Relaxed crystal structures

HeTi36 (P-6m2), no spin, relaxed in r2SCAN:
{"group": "P-6m2", "cell": {"a": 8.829, "c": 9.328}, "sites": [["He", "1a", 0, 0, 0], ["Ti", "3j", 0.1202, 0.8798, 0], ["Ti", "3j", 0.443, 0.557, 0], ["Ti", "3j", 0.7775, 0.2225, 0], ["Ti", "3k", 0.111, 0.889, 0.5], ["Ti", "3k", 0.4454, 0.5546, 0.5], ["Ti", "3k", 0.7764, 0.2236, 0.5], ["Ti", "6n", 0.2231, 0.7769, 0.2524], ["Ti", "6n", 0.5559, 0.4441, 0.2495], ["Ti", "6n", 0.8866, 0.1134, 0.2554]]}

Ti3Cu2 (I4/mmm), relaxed in revTPSS:
{"group": "I4/mmm", "cell": {"a": 3.052, "c": 15.547}, "sites": [["Ti", "2a", 0, 0, 0], ["Ti", "4e", 0, 0, 0.3849], ["Cu", "4e", 0, 0, 0.2089]]}
